Relaxed surfaces of GdNpO4 (P4/mmm)

Miller indices refer to the conventional cell with roughly a = 3.8 Å, c = 5.4 Å. A slab's termination, or an adsorbate's site, needn't be the most stable one. Unless it was free, the lattice is the bulk crystal's, which may come from another functional.

A (101) slab (4 Gd, 4 Np and 16 O atoms, net moment 36 μB), relaxed in r2SCAN:
24
Lattice="3.7777 0 0 0 6.5884 0 0 0 26.3499" pbc="T T F"
O 0 0.183 7.652
O 1.889 3.057 7.728
Np 1.889 1.117 8.493
Gd 0 4.379 8.508
O 1.889 5.615 9.227
O 0 2.146 9.321
O 0 4.527 10.794
O 1.889 1.019 10.875
Gd 0 2.236 11.615
Np 1.889 5.543 11.614
O 1.889 3.468 12.398
O 0 6.533 12.374
O 0 2.402 13.976
O 1.889 5.467 13.951
Gd 0 0.11 14.735
Np 1.889 3.391 14.736
O 1.889 1.327 15.475
O 0 4.408 15.555
O 0 0.2 17.028
O 1.889 3.32 17.123
Gd 0 4.556 17.842
Np 1.889 1.23 17.857
O 1.889 5.878 18.621
O 0 2.163 18.698

A (100) slab (8 Gd, 8 Np and 32 O atoms, net moment 72 μB), relaxed in r2SCAN with the first 18 atoms held:
48
Lattice="3.7777 0 0 0 10.7956 0 0 0 30.531" pbc="T T F"
O 0 1.434 13.377
Np 1.889 2.699 13.377
O 0 3.964 13.377
O 0 6.832 13.377
Np 1.889 8.097 13.377
O 0 9.361 13.377
Gd 0 0 15.265
O 1.889 1.434 15.265
O 1.889 3.964 15.265
Gd 0 5.398 15.265
O 1.889 6.832 15.265
O 1.889 9.361 15.265
O 0 1.434 17.154
Np 1.889 2.699 17.154
O 0 3.964 17.154
O 0 6.832 17.154
Np 1.889 8.097 17.154
O 0 9.361 17.154
O 1.889 3.927 7.887
O 1.889 6.868 7.887
Gd 0 5.398 7.993
O 0 1.528 9.387
O 0 9.268 9.387
Np 1.889 2.727 9.602
Np 1.889 8.068 9.602
O 0 4.037 9.712
O 0 6.759 9.712
Gd 0 0 11.235
O 1.889 1.424 11.336
O 1.889 9.371 11.336
O 1.889 3.965 11.57
Gd 0 5.398 11.581
O 1.889 6.83 11.57
Gd 0 0 18.95
O 1.889 1.433 18.961
O 1.889 9.363 18.961
O 1.889 3.974 19.195
O 1.889 6.822 19.195
Gd 0 5.398 19.296
O 0 1.361 20.819
O 0 9.435 20.819
Np 1.889 2.67 20.929
Np 1.889 8.125 20.929
O 0 3.87 21.144
O 0 6.926 21.144
Gd 0 0 22.538
O 1.889 1.471 22.644
O 1.889 9.325 22.644
